Relaxed point defects in GeSi2ZnLi6Te2Se8 (P21)

Each is one defect in a periodic cell, named by the atoms that it adds and removes. Nearby atoms may have rearranged, and its site needn't be the most stable one. Unless it was free, the lattice is the bulk crystal's, which may come from another functional.

Li in place of one Si atom (Ge4Li25Se32Si7Te8Zn4, charge -2, atomic moments summing to 0.6 μB), loosely relaxed in r2SCAN+rVV10:
80
Lattice="3.4449 6.643 -10.4202 3.4449 -6.643 -10.4202 -13.8463 0 -0.0208" pbc="T T T"
Se -6.306 0.077 -19.86
Se 0.687 0.059 -19.652
Se -2.711 -0.114 -17.956
Te 4.044 -0.02 -17.858
Ge -7.283 0.915 -17.946
Zn -0.563 0.713 -17.589
Li -6.274 -2.689 -15.878
Li -3.375 0.946 -15.917
Te -6.172 0.032 -15.758
Si 0.376 -2.491 -15.46
Se 0.413 -0.22 -15.48
Te 2.808 -3.352 -15.42
Li 2.789 0.45 -15.446
Te 2.775 3.245 -15.432
Zn -3.157 4.178 -13.88
Se -3.338 -0.095 -13.735
Se -0.739 3.378 -13.655
Se -0.663 -3.269 -13.605
Zn -3.039 -2.419 -13.616
Li -0.992 0.765 -13.534
Te -7.517 3.27 -13.485
Te -7.476 -3.322 -13.42
Li -7.505 0.477 -13.374
Se 3.924 -0.072 -13.342
Ge 3.913 -2.394 -13.205
Ge 3.892 4.214 -13.225
Se -4.096 3.422 -11.663
Se -4.129 -3.317 -11.546
Li 0.503 -2.441 -11.473
Li -3.999 0.778 -11.509
Li 0.451 4.136 -11.5
Li -4.042 -5.892 -11.422
Se 2.859 -3.257 -11.363
Se 0.16 0.06 -11.352
Li 2.607 0.846 -11.381
Se 2.833 3.381 -11.368
Si -6.235 4.198 -11.417
Li 2.671 -5.809 -11.328
Si -6.231 -2.432 -11.299
Se -6.303 -0.2 -11.314
Se -7.147 3.302 -9.589
Si -0.653 -5.757 -9.526
Se -0.667 -3.514 -9.542
Se -7.169 -3.295 -9.479
Se -9.81 0.065 -9.469
Si -0.743 0.904 -9.493
Se -0.707 3.139 -9.492
Li -9.536 4.201 -9.49
Li -7.344 -5.824 -9.434
Li -9.578 -2.485 -9.432
Li -7.446 0.829 -9.374
Li -3.005 4.148 -9.378
Li -2.96 -2.547 -9.327
Se -2.866 0.067 -9.199
Ge -10.834 0.96 -7.623
Se -10.935 -3.399 -7.529
Li 0.544 -2.841 -7.52
Se -10.876 3.282 -7.526
Li 0.578 3.861 -7.521
Te 0.555 -0.023 -7.444
Li -6.181 4.111 -7.364
Li -6.268 -2.454 -7.25
Se -6.299 0.122 -7.186
Zn -3.927 0.802 -7.076
Se -3.857 -3.397 -7.026
Se -3.783 3.264 -7.002
Li -9.791 -2.707 -5.498
Se -7.532 -3.394 -5.385
Te -9.775 0.028 -5.408
Si -7.339 0.882 -5.306
Se -7.383 3.141 -5.284
Si -3.093 -2.55 -5.077
Se -2.975 -0.262 -5.086
Li -0.636 0.505 -5.031
Se -6.555 0.034 -3.36
Li -4.17 0.818 -3.113
Li -11.062 0.553 -2.983
Se 0.431 -0.102 -2.937
Se -9.771 -0.215 -1.081
Se -3.178 0.016 -0.946

Li in place of one Ge atom (Ge3Li25Se32Si8Te8Zn4, charge -3), loosely relaxed in r2SCAN+rVV10:
80
Lattice="3.4449 6.643 -10.4202 3.4449 -6.643 -10.4202 -13.8463 0 -0.0208" pbc="T T T"
Se -6.353 -0.169 -19.858
Se 0.436 0.1 -19.686
Li -7.303 1.234 -18.189
Te 3.949 0.143 -17.92
Se -2.897 0.11 -17.577
Zn -0.549 0.786 -17.538
Li -6.344 -2.611 -15.895
Te -6.33 0.089 -15.771
Si -3.986 0.805 -15.677
Se -3.938 3.116 -15.686
Te 2.835 -3.38 -15.49
Si 0.429 -2.495 -15.497
Se 0.474 -0.222 -15.527
Li 2.849 0.41 -15.528
Te 2.815 3.249 -15.501
Se -2.992 0.026 -13.763
Zn -2.985 -2.435 -13.713
Zn -2.983 4.181 -13.736
Se -0.613 -3.231 -13.619
Se -0.611 3.446 -13.613
Li -0.652 0.89 -13.541
Te -7.488 -3.378 -13.446
Se 3.916 -0.152 -13.37
Li -7.498 0.424 -13.351
Te -7.503 3.263 -13.392
Ge 3.871 4.217 -13.259
Ge 3.883 -2.476 -13.201
Se -4.09 -3.218 -11.628
Se -4.055 3.415 -11.643
Li -4.002 -5.793 -11.517
Li -4.018 0.815 -11.532
Si -6.244 -2.456 -11.353
Li 0.557 -2.48 -11.392
Li 2.613 0.761 -11.413
Se 2.829 3.28 -11.449
Si -6.198 4.23 -11.374
Li 0.537 4.221 -11.398
Se 2.896 -3.359 -11.34
Se -6.279 -0.218 -11.314
Se 0.15 0.039 -11.334
Li 2.668 -6.015 -11.196
Se -0.855 -3.516 -9.63
Li -9.511 4.124 -9.578
Si -0.819 -5.774 -9.45
Se -7.134 -3.366 -9.53
Se -9.734 0.118 -9.53
Si -0.723 0.933 -9.465
Se -0.69 3.17 -9.473
Se -7.014 3.333 -9.499
Li -7.601 -5.945 -9.447
Li -9.599 -2.422 -9.371
Li -7.402 0.869 -9.372
Li -3.045 -2.458 -9.324
Li -2.971 4.176 -9.348
Se -2.893 0.137 -9.233
Li 0.613 -3.108 -7.694
Ge -10.824 0.882 -7.651
Se -10.839 3.205 -7.56
Li 0.67 4.08 -7.593
Te 0.557 -0.143 -7.534
Se -10.915 -3.017 -7.448
Li -6.292 -2.502 -7.302
Li -6.261 4.226 -7.273
Se -6.323 0.101 -7.178
Zn -3.964 0.835 -7.115
Se -3.876 -3.343 -7.007
Se -3.868 3.318 -7.009
Li -9.775 -2.979 -5.436
Te -9.73 -0.082 -5.398
Si -7.392 0.877 -5.309
Se -7.445 3.162 -5.278
Si -3.016 -2.499 -5.086
Se -2.951 -0.21 -5.137
Li -0.575 0.467 -5.144
Se -6.517 0.03 -3.391
Li -4.129 0.851 -3.132
Se 0.374 -0.107 -2.982
Li -11.086 0.474 -2.9
Se -9.69 -0.186 -0.994
Se -3.375 0.018 -0.925

Li in place of one Ge atom (Ge3Li25Se32Si8Te8Zn4, charge -2, atomic moments summing to 0.6 μB), loosely relaxed in r2SCAN+rVV10:
80
Lattice="3.4449 6.643 -10.4202 3.4449 -6.643 -10.4202 -13.8463 0 -0.0208" pbc="T T T"
Se -6.486 -0.208 -19.922
Se 0.482 0.098 -19.663
Li -4.178 0.733 -19.697
Li -7.18 1.393 -18.221
Te 4.135 0.095 -18.074
Se -2.846 0.094 -17.557
Zn -0.498 0.814 -17.52
Li -6.328 -2.639 -15.863
Te -6.294 0.072 -15.88
Si -3.956 0.808 -15.678
Se -3.949 3.111 -15.698
Li 2.983 0.379 -15.617
Te 2.837 -3.389 -15.478
Si 0.44 -2.48 -15.497
Se 0.563 -0.202 -15.54
Te 2.821 3.255 -15.481
Se -3.005 0.022 -13.756
Zn -2.996 -2.443 -13.704
Zn -3.007 4.182 -13.739
Se -0.614 -3.205 -13.622
Li -0.648 0.866 -13.564
Se -0.638 3.425 -13.632
Te -7.482 -3.39 -13.442
Se 3.929 -0.147 -13.387
Li -7.479 0.39 -13.431
Te -7.509 3.256 -13.376
Ge 3.901 -2.467 -13.219
Ge 3.875 4.198 -13.23
Se -4.095 -3.232 -11.614
Se -4.088 3.443 -11.628
Li -4.09 -5.81 -11.471
Li -4.035 0.835 -11.509
Si -6.247 -2.461 -11.356
Li 0.552 -2.454 -11.411
Se -6.298 -0.224 -11.352
Li 2.595 0.748 -11.434
Se 2.797 3.27 -11.439
Li 0.494 4.19 -11.438
Li 2.496 -5.925 -11.272
Se 2.894 -3.32 -11.345
Se 0.137 0.045 -11.33
Si -6.24 4.222 -11.339
Se -0.809 -3.524 -9.626
Si -0.792 -5.775 -9.519
Se -7.158 -3.345 -9.52
Se -9.74 0.172 -9.54
Si -0.735 0.939 -9.463
Se -0.696 3.174 -9.483
Se -7.057 3.316 -9.469
Li -9.564 3.987 -9.518
Li -9.589 -2.352 -9.411
Li -7.372 0.831 -9.359
Li -3.002 -2.449 -9.344
Li -2.971 4.174 -9.347
Se -2.897 0.139 -9.22
Li 0.613 -3.092 -7.664
Ge -10.85 0.859 -7.647
Li 0.617 4.013 -7.565
Se -10.904 -2.941 -7.476
Te 0.53 -0.115 -7.507
Se -10.894 3.183 -7.483
Li -6.267 -2.502 -7.3
Li -6.229 4.201 -7.265
Se -6.29 0.095 -7.156
Zn -3.931 0.84 -7.087
Se -3.845 -3.329 -7.021
Se -3.844 3.322 -7.008
Li -9.788 -2.987 -5.437
Te -9.728 -0.094 -5.418
Si -7.393 0.875 -5.314
Se -7.436 3.158 -5.283
Si -3.018 -2.495 -5.08
Se -2.93 -0.208 -5.104
Li -0.542 0.458 -5.049
Se -6.586 0.025 -3.367
Li -4.207 0.881 -3.18
Se 0.424 -0.119 -2.875
Li -11.02 0.456 -2.947
Se -3.421 -0.004 -1.008
Se -9.814 -0.187 -0.89

Zn in place of one Se atom (Ge4Li24Se31Si8Te8Zn5, charge +2), loosely relaxed in r2SCAN+rVV10:
80
Lattice="3.4449 6.643 -10.4202 3.4449 -6.643 -10.4202 -13.8463 0 -0.0208" pbc="T T T"
Se -6.18 0.066 -19.651
Se 0.645 0.068 -19.697
Zn -3.889 0.656 -18.823
Te 3.953 -0.069 -17.935
Ge -7.513 0.964 -17.916
Zn 0.223 0.949 -17.539
Si -3.992 0.857 -16.239
Se -3.972 3.148 -15.879
Li -6.339 -2.72 -15.819
Te -6.413 0.065 -15.754
Si 0.477 -2.502 -15.454
Se 0.462 -0.205 -15.482
Li 2.892 0.449 -15.361
Te 2.884 -3.358 -15.347
Te 2.866 3.294 -15.32
Se -3.183 -0.027 -14.218
Zn -2.99 -2.441 -13.817
Zn -3.096 4.079 -13.783
Se -0.636 -3.214 -13.625
Li -0.872 0.813 -13.571
Se -0.715 3.36 -13.643
Te -7.406 -3.459 -13.352
Te -7.434 3.421 -13.274
Se 3.982 -0.119 -13.241
Ge 3.988 -2.435 -13.142
Li -7.506 0.596 -13.118
Ge 3.934 4.3 -13.098
Se -3.984 -3.228 -11.625
Li -3.989 0.788 -11.631
Se -4.113 3.441 -11.565
Li 0.441 4.174 -11.537
Li -4.071 -5.774 -11.432
Li 0.638 -2.507 -11.447
Se 0.103 -0.026 -11.385
Li 2.504 0.903 -11.388
Li 2.575 -5.973 -11.326
Se 3.031 -3.387 -11.258
Si -6.124 -2.513 -11.311
Se 2.811 3.47 -11.292
Se -6.227 -0.294 -11.202
Si -6.228 4.231 -11.136
Li -8.648 -4.921 -11.012
Si -0.676 -5.731 -9.59
Se -0.622 -3.511 -9.553
Se -0.608 3.122 -9.557
Se -9.872 0.103 -9.5
Si -0.731 0.893 -9.527
Se -7.086 -3.453 -9.427
Li -2.847 -2.425 -9.395
Se -7.216 3.283 -9.396
Li -9.598 4.102 -9.368
Li -2.853 4.122 -9.388
Li -9.533 -2.373 -9.317
Li -7.496 0.777 -9.325
Se -2.884 0.125 -9.243
Ge -10.9 0.934 -7.626
Se -10.979 -3.369 -7.493
Li 0.48 -2.786 -7.479
Li 0.542 3.761 -7.503
Te 0.492 -0.011 -7.43
Se -10.922 3.245 -7.427
Li -6.105 -2.433 -7.3
Li -6.017 2.98 -7.286
Se -6.221 0.153 -7.145
Zn -3.763 0.78 -7.051
Se -3.691 -3.338 -7.02
Se -3.581 3.269 -7.025
Te -9.78 -0.103 -5.465
Li -9.789 -2.882 -5.422
Si -7.408 0.792 -5.297
Se -7.472 3.065 -5.292
Si -3.001 -2.506 -5.002
Se -2.936 -0.227 -4.997
Li -0.554 0.495 -4.899
Se -6.714 -0.084 -3.326
Li -4.326 0.849 -3.144
Se 0.652 -0.01 -2.803
Li -10.693 0.228 -2.804
Se -3.273 0.026 -1.02
Se -9.765 -0.139 -0.365

Zn in place of one Se atom (Ge4Li24Se31Si8Te8Zn5, charge +4), loosely relaxed in r2SCAN+rVV10:
80
Lattice="3.4449 6.643 -10.4202 3.4449 -6.643 -10.4202 -13.8463 0 -0.0208" pbc="T T T"
Se -6.125 0.004 -19.817
Te 4.201 -0.111 -17.978
Ge -7.22 0.97 -17.977
Se -2.825 -0.029 -17.534
Zn -0.777 1.051 -16.882
Li -6.319 -2.889 -15.869
Se -3.974 3.056 -15.805
Te -6.345 -0.073 -15.738
Si -3.973 0.8 -15.685
Se 0.656 -0.195 -15.485
Li 3.041 0.475 -15.461
Te 2.87 -3.325 -15.418
Si 0.459 -2.486 -15.412
Te 2.89 3.272 -15.356
Se -3.051 -0.057 -13.825
Zn -2.977 4.105 -13.835
Zn -2.954 -2.547 -13.732
Se -0.637 3.357 -13.67
Se -0.577 -3.184 -13.524
Li -0.651 0.799 -13.506
Te -7.446 -3.439 -13.412
Se 3.93 -0.129 -13.257
Te -7.463 3.305 -13.336
Ge 3.925 -2.435 -13.191
Ge 3.95 4.29 -13.153
Li -7.552 0.508 -13.144
Se -4.039 3.427 -11.712
Se -3.997 -3.321 -11.586
Li -3.981 0.801 -11.549
Li 0.468 4.049 -11.488
Se 2.933 -3.471 -11.356
Si -6.134 -2.527 -11.387
Li 0.65 -2.382 -11.392
Li 2.581 1.008 -11.381
Li -8.828 -4.944 -11.315
Se -6.199 -0.318 -11.266
Se 0.213 0.063 -11.305
Se 2.87 3.578 -11.269
Si -6.153 4.164 -11.298
Si -0.092 -5.548 -9.559
Se -9.78 0.111 -9.589
Se -7.16 -3.417 -9.529
Li -9.59 -2.37 -9.497
Si -0.685 0.958 -9.475
Se -0.707 3.194 -9.498
Se -0.582 -3.464 -9.396
Li -2.964 -2.348 -9.426
Li -7.414 0.799 -9.381
Se -6.936 3.279 -9.431
Li -9.358 3.999 -9.424
Li -3.154 3.122 -9.342
Zn -7.229 -5.867 -9.222
Se -2.86 0.208 -9.201
Ge -10.797 0.934 -7.712
Se -10.826 3.248 -7.552
Se -10.784 -3.383 -7.522
Li 0.626 3.649 -7.532
Li 0.678 -2.742 -7.352
Te 0.588 0.021 -7.427
Li -6.169 -2.493 -7.314
Se -6.223 0.06 -7.251
Li -6.168 4.043 -7.194
Se -3.737 -3.33 -7.034
Zn -3.895 0.809 -7.008
Se -3.822 3.293 -6.889
Te -9.695 -0.092 -5.531
Li -9.766 -2.836 -5.372
Si -7.319 0.793 -5.414
Se -7.42 3.067 -5.272
Se -2.846 -0.221 -5.065
Si -2.959 -2.486 -5.042
Li -0.5 0.553 -4.978
Se -6.518 -0.086 -3.49
Li -4.202 0.941 -3.278
Li -10.757 0.31 -3.049
Se 0.637 -0.019 -2.887
Li -7.444 0.82 -1.374
Se -3.606 -0.058 -0.963
Li -0.948 0.43 -1.003
Se -9.638 -0.174 -0.817

Zn in place of one Se atom (Ge4Li24Se31Si8Te8Zn5, charge -2), loosely relaxed in r2SCAN+rVV10:
80
Lattice="3.4449 6.643 -10.4202 3.4449 -6.643 -10.4202 -13.8463 0 -0.0208" pbc="T T T"
Se -5.494 -0.007 -20.459
Zn -2.939 -0.262 -20.297
Se 0.496 0.158 -19.788
Ge -7.281 0.399 -18.448
Te 3.71 0.039 -17.747
Se -2.893 0.183 -17.634
Zn -0.501 0.808 -17.639
Li -6.401 -2.945 -15.766
Te -6.294 -0.205 -15.809
Se -4.091 3.089 -15.682
Se 0.346 -0.239 -15.555
Si -3.991 0.779 -15.64
Te 2.787 -3.409 -15.487
Si 0.373 -2.513 -15.524
Te 2.787 3.244 -15.539
Li 2.681 0.48 -15.34
Zn -3.023 4.178 -13.78
Se -0.668 -3.288 -13.659
Zn -3.03 -2.48 -13.737
Se -3.074 -0.011 -13.709
Se -0.653 3.429 -13.695
Li -0.741 0.875 -13.555
Te -7.582 3.094 -13.645
Li -7.619 0.402 -13.504
Ge 3.938 4.181 -13.371
Te -7.524 -3.552 -13.282
Se 3.873 -0.21 -13.323
Ge 3.852 -2.533 -13.198
Se -4.051 3.534 -11.699
Se -4.114 -3.266 -11.642
Si -6.219 4.511 -11.598
Li 0.464 -2.488 -11.462
Se -6.26 -0.116 -11.536
Li -4.017 0.972 -11.478
Se 2.845 3.463 -11.468
Li 0.455 4.188 -11.472
Li -4.32 -5.869 -11.426
Se 2.792 -3.408 -11.372
Si -6.206 -2.337 -11.394
Se 0.194 0.041 -11.385
Li 2.617 0.92 -11.407
Se -6.92 3.377 -9.667
Li -9.355 4.147 -9.655
Li -9.595 -2.353 -9.615
Se -0.691 -3.484 -9.481
Se -9.752 0.167 -9.535
Li -7.354 0.882 -9.488
Si -0.705 0.885 -9.518
Se -0.677 3.12 -9.479
Si -0.746 -5.744 -9.445
Se -7.082 -2.954 -9.449
Li -2.962 -2.504 -9.382
Li -2.984 4.21 -9.43
Se -2.861 0.092 -9.246
Li -8.144 -4.925 -8.486
Se -10.485 -3.777 -7.774
Ge -10.826 0.99 -7.675
Li 0.943 -3.223 -7.641
Se -10.834 3.323 -7.589
Te 0.621 -0.141 -7.546
Li 0.602 3.979 -7.54
Li -6.251 4.232 -7.406
Se -6.298 0.117 -7.204
Se -3.874 -3.329 -7.068
Li -6.223 -2.438 -7.143
Zn -3.922 0.841 -7.126
Se -3.856 3.317 -7.065
Li -9.905 -2.816 -5.597
Te -9.796 0.041 -5.413
Si -7.385 0.882 -5.363
Se -7.43 3.163 -5.353
Li -0.63 0.468 -5.189
Si -3.031 -2.491 -5.141
Se -2.998 -0.205 -5.101
Se -6.681 0.03 -3.369
Se 0.639 -0.146 -3.226
Li -4.212 0.754 -3.027
Li -11.201 0.315 -1.845
Li -0.548 0.642 -1.076
Se -3.153 0.047 -0.84

Zn in place of one Se atom (Ge4Li24Se31Si8Te8Zn5, charge +3, atomic moments summing to 0.5 μB), loosely relaxed in r2SCAN+rVV10:
80
Lattice="3.4449 6.643 -10.4202 3.4449 -6.643 -10.4202 -13.8463 0 -0.0208" pbc="T T T"
Se -6.125 -0.02 -19.828
Zn -3.802 0.755 -19.663
Te 4.165 -0.032 -17.986
Ge -7.252 0.918 -17.971
Se -2.817 -0.019 -17.541
Zn -0.754 1.047 -16.9
Li -6.33 -2.908 -15.83
Se -3.962 3.051 -15.771
Te -6.316 -0.103 -15.726
Si -3.958 0.793 -15.673
Te 2.864 -3.322 -15.454
Se 0.678 -0.194 -15.505
Li 3.074 0.484 -15.482
Si 0.451 -2.488 -15.431
Te 2.909 3.296 -15.413
Se -3.017 -0.076 -13.823
Zn -2.942 4.112 -13.819
Zn -2.942 -2.577 -13.712
Se -0.603 3.359 -13.67
Se -0.561 -3.189 -13.533
Li -0.621 0.802 -13.519
Te -7.506 -3.451 -13.399
Te -7.447 3.287 -13.321
Ge 3.859 -2.432 -13.178
Se 3.901 -0.121 -13.246
Li -7.566 0.476 -13.161
Ge 3.952 4.284 -13.173
Se -4.033 3.396 -11.707
Se -4.031 -3.352 -11.589
Li -3.972 0.771 -11.566
Li 0.418 4.166 -11.475
Se 2.829 -3.508 -11.383
Si -6.162 -2.552 -11.392
Li 2.605 1.019 -11.354
Li -8.952 -4.951 -11.288
Li 0.554 -2.349 -11.302
Se -6.201 -0.334 -11.282
Se 0.241 0.105 -11.306
Se 2.827 3.582 -11.307
Si -6.132 4.177 -11.288
Si 0.324 -5.339 -9.736
Se -9.772 0.086 -9.562
Se -7.201 -3.426 -9.535
Li -9.679 -2.412 -9.505
Si -0.646 0.977 -9.46
Se -0.665 3.208 -9.453
Li -9.396 4.011 -9.458
Se -0.716 -3.425 -9.416
Li -2.994 -2.353 -9.437
Li -7.407 0.795 -9.388
Se -6.967 3.291 -9.44
Li -3.102 3.056 -9.345
Se -2.835 0.23 -9.211
Ge -10.802 0.924 -7.694
Se -10.756 -3.418 -7.489
Li 0.696 -2.763 -7.501
Se -10.794 3.238 -7.541
Li 0.687 3.827 -7.534
Te 0.598 -0.003 -7.417
Li -6.21 -2.504 -7.311
Se -6.23 0.059 -7.247
Li -6.188 4.05 -7.199
Se -3.767 -3.32 -7.027
Zn -3.899 0.817 -7.021
Se -3.839 3.303 -6.912
Te -9.706 -0.096 -5.502
Li -9.754 -2.847 -5.353
Si -7.325 0.79 -5.404
Se -7.422 3.064 -5.264
Si -2.952 -2.473 -5.055
Se -2.838 -0.207 -5.084
Li -0.488 0.555 -4.977
Se -6.509 -0.081 -3.491
Li -4.151 0.91 -3.224
Li -10.735 0.329 -2.997
Se 0.644 -0.022 -2.875
Li -7.179 0.742 -1.202
Li -1.115 0.32 -1.052
Se -3.839 -0.064 -0.927
Se -9.528 -0.164 -0.799

Zn in place of one Se atom (Ge4Li24Se31Si8Te8Zn5, charge -1, atomic moments summing to 0.5 μB), loosely relaxed in r2SCAN+rVV10:
80
Lattice="3.4449 6.643 -10.4202 3.4449 -6.643 -10.4202 -13.8463 0 -0.0208" pbc="T T T"
Se -5.563 0.01 -20.407
Se 0.449 0.124 -19.801
Ge -7.442 0.519 -18.433
Te 3.609 0.009 -17.746
Se -2.855 0.143 -17.688
Zn -0.455 0.788 -17.617
Te -6.323 -0.182 -15.905
Li -6.394 -2.933 -15.794
Si -3.999 0.763 -15.719
Se -4.055 3.069 -15.737
Te 2.81 -3.388 -15.466
Si 0.392 -2.522 -15.508
Se 0.339 -0.249 -15.527
Te 2.86 3.262 -15.53
Li 2.666 0.509 -15.303
Se -3.108 -0.043 -13.792
Zn -2.977 4.145 -13.817
Se -0.664 -3.31 -13.659
Zn -3.02 -2.511 -13.748
Se -0.616 3.408 -13.701
Li -0.781 0.863 -13.553
Te -7.488 3.223 -13.56
Li -7.554 0.47 -13.525
Te -7.515 -3.501 -13.304
Se 3.923 -0.167 -13.323
Ge 3.963 4.234 -13.345
Ge 3.868 -2.487 -13.197
Se -3.963 3.457 -11.702
Se -4.119 -3.268 -11.649
Si -6.081 4.431 -11.557
Li -4.348 -5.876 -11.465
Li 0.466 -2.512 -11.472
Se -6.248 -0.098 -11.527
Li -3.968 0.887 -11.501
Se 2.868 3.46 -11.473
Li 0.477 4.18 -11.486
Se 2.818 -3.37 -11.364
Si -6.202 -2.322 -11.402
Se 0.169 0.013 -11.401
Li 2.589 0.908 -11.433
Zn -6.678 6.057 -9.793
Li -9.585 -2.317 -9.595
Se -9.751 0.198 -9.564
Se -6.901 3.368 -9.629
Li -9.388 4.12 -9.634
Si -0.795 -5.754 -9.463
Se -0.724 -3.502 -9.511
Se -7.07 -2.973 -9.464
Si -0.7 0.874 -9.528
Se -0.634 3.106 -9.5
Li -2.976 -2.495 -9.387
Li -7.342 0.81 -9.444
Li -2.908 4.18 -9.405
Se -2.855 0.087 -9.239
Li -8.2 -4.885 -8.433
Se -10.552 -3.683 -7.736
Li 0.897 -3.058 -7.691
Ge -10.816 1.003 -7.695
Se -10.842 3.333 -7.594
Te 0.628 -0.123 -7.546
Li 0.593 3.965 -7.536
Li -6.18 4.175 -7.324
Li -6.159 -2.449 -7.181
Se -6.277 0.097 -7.189
Se -3.819 -3.358 -7.06
Zn -3.904 0.831 -7.116
Se -3.804 3.302 -7.062
Li -9.862 -2.774 -5.578
Te -9.815 0.053 -5.425
Si -7.396 0.858 -5.367
Se -7.433 3.139 -5.352
Li -0.621 0.492 -5.195
Si -2.983 -2.499 -5.137
Se -2.98 -0.215 -5.092
Se -6.7 -0.013 -3.372
Se 0.619 -0.098 -3.205
Li -4.235 0.734 -3.039
Li -11.333 0.533 -1.762
Li -0.641 0.68 -1.099
Se -3.19 0.03 -0.842

Zn in place of one Te atom (Ge4Li24Se32Si8Te7Zn5, charge +2), loosely relaxed in r2SCAN+rVV10:
80
Lattice="3.4449 6.643 -10.4202 3.4449 -6.643 -10.4202 -13.8463 0 -0.0208" pbc="T T T"
Se -6.295 0.097 -19.932
Se 0.57 0.133 -19.649
Ge -7.343 0.947 -18.092
Te 4.008 0.019 -17.892
Se -2.832 0.074 -17.594
Zn -0.481 0.81 -17.51
Li -6.383 -2.775 -15.791
Te -6.314 -0.009 -15.835
Si -3.905 0.852 -15.759
Se -4.012 3.127 -15.739
Se 0.553 -0.259 -15.55
Si 0.417 -2.535 -15.517
Li 2.862 0.556 -15.469
Te 2.792 3.351 -15.346
Zn -3.082 -2.471 -13.775
Se -3.13 0.004 -13.793
Li -0.758 0.867 -13.75
Se -0.724 -3.245 -13.693
Zn -3.068 4.153 -13.733
Se -0.693 3.414 -13.6
Te -7.488 -3.369 -13.363
Se 3.977 -0.122 -13.439
Te -7.526 3.295 -13.366
Li -7.499 0.504 -13.316
Ge 3.907 -2.437 -13.229
Ge 3.901 4.287 -13.129
Se -4.08 -3.209 -11.646
Se -4.086 3.415 -11.605
Li -4.028 -5.79 -11.496
Li 0.434 -2.728 -11.541
Li -4.085 0.86 -11.53
Li 2.839 0.974 -11.539
Li 0.492 4.272 -11.488
Li 2.614 -5.741 -11.37
Se 2.839 -3.188 -11.345
Si -6.21 -2.413 -11.316
Se -6.304 -0.179 -11.285
Se 2.826 3.441 -11.286
Si -6.228 4.22 -11.321
Se 0.242 -0.066 -11.201
Si -0.95 0.996 -9.59
Si -0.755 -5.69 -9.524
Se -0.7 -3.444 -9.463
Li -9.466 -2.617 -9.471
Se -0.667 3.159 -9.47
Se -7.126 3.335 -9.477
Se -7.04 -3.302 -9.449
Li -3.019 -2.583 -9.351
Se -9.982 -0.028 -9.399
Li -7.506 0.873 -9.395
Li -9.521 4.212 -9.427
Li -2.991 4.212 -9.368
Li -7.378 -5.786 -9.347
Se -2.913 0.054 -9.161
Zn 1.406 -0.025 -9.072
Se -10.897 -3.366 -7.541
Se -10.918 3.271 -7.476
Li 0.531 -3.614 -7.377
Ge -10.964 0.965 -7.436
Li 0.538 3.882 -7.381
Li -6.222 4.165 -7.289
Li -6.191 -2.472 -7.243
Se -6.385 0.081 -7.209
Se -3.833 3.311 -7.059
Se -3.826 -3.355 -6.987
Zn -4.059 0.87 -7.029
Li -9.834 -2.854 -5.408
Te -9.826 -0.054 -5.33
Si -7.407 0.853 -5.334
Se -7.481 3.124 -5.35
Li -0.526 0.193 -5.19
Se -2.967 -0.203 -5.121
Si -3.078 -2.484 -5.047
Te -0.649 3.145 -4.992
Se -6.615 -0.013 -3.402
Li -4.225 0.842 -3.165
Se 0.422 -0.05 -2.953
Li -11.048 0.521 -2.804
Se -9.716 -0.196 -0.895
Se -3.283 0.111 -0.949

Zn in place of one Te atom (Ge4Li24Se32Si8Te7Zn5, charge +4), loosely relaxed in r2SCAN+rVV10:
80
Lattice="3.4449 6.643 -10.4202 3.4449 -6.643 -10.4202 -13.8463 0 -0.0208" pbc="T T T"
Se -6.096 0.283 -19.833
Se 0.597 0.315 -19.609
Ge -7.334 0.971 -18.028
Te 4.06 -0.008 -17.873
Se -2.77 0.061 -17.496
Zn -0.465 0.923 -17.416
Li -6.409 -2.68 -15.754
Te -6.322 0.102 -15.785
Se -4.009 3.192 -15.783
Si -3.866 0.926 -15.722
Si 0.406 -2.427 -15.549
Se 0.573 -0.162 -15.5
Te 2.824 -3.318 -15.428
Li 2.92 0.528 -15.342
Te 2.746 3.329 -15.248
Se -0.779 -3.196 -13.793
Zn -3.114 -2.352 -13.808
Zn -3.093 4.198 -13.753
Se -3.143 0.1 -13.745
Se -0.736 3.441 -13.634
Li -0.682 0.786 -13.525
Te -7.537 3.35 -13.388
Te -7.54 -3.275 -13.337
Li -7.64 0.581 -13.287
Ge 3.892 -2.287 -13.227
Se 3.803 0.006 -13.122
Ge 3.903 4.354 -13.125
Li 0.353 -3.797 -11.723
Se -4.077 -3.156 -11.706
Se -4.097 3.489 -11.617
Li 0.453 4.365 -11.593
Li -4.08 -5.721 -11.487
Se 2.805 -3.421 -11.456
Li -4.155 0.954 -11.53
Si -6.181 -2.331 -11.324
Se -6.342 -0.113 -11.331
Li 2.386 1.198 -11.304
Si -6.247 4.231 -11.315
Se 2.821 3.673 -11.207
Se 0.195 -0.226 -11.098
Si -1.124 1.006 -9.871
Li -9.309 -3.713 -9.667
Zn 1.762 -2.171 -9.656
Se -0.743 3.136 -9.65
Se -7.118 3.266 -9.495
Li -9.379 4.354 -9.451
Si -0.709 -5.626 -9.428
Se -0.569 -3.318 -9.38
Se -6.917 -3.216 -9.416
Li -3.008 -2.487 -9.431
Se -10.379 -0.144 -9.383
Li -7.635 0.748 -9.432
Li -2.986 4.36 -9.436
Li -7.082 -5.712 -9.222
Se -3.013 0.101 -9.199
Se -10.896 -3.281 -7.614
Li 0.504 3.764 -7.57
Ge -10.517 1.06 -7.477
Se -10.867 3.284 -7.498
Li -6.185 4.139 -7.326
Li 0.523 -3.601 -7.168
Li -6.128 -2.36 -7.207
Se -6.401 0.181 -7.195
Zn -4.076 0.985 -7.057
Se -3.748 3.409 -7.123
Se -3.768 -3.27 -7.022
Li -9.826 -2.78 -5.418
Se -7.503 3.21 -5.37
Te -9.777 0.008 -5.287
Si -7.351 0.95 -5.291
Se -3.008 -0.151 -5.152
Si -3.091 -2.431 -5.047
Li -0.669 0.495 -5.019
Se -6.642 0.044 -3.357
Li -4.301 0.882 -3.273
Se 0.461 0.017 -2.96
Li -11.045 0.614 -2.756
Se -9.757 -0.179 -0.858
Se -3.318 0.269 -0.948
Li -0.779 0.452 -0.856
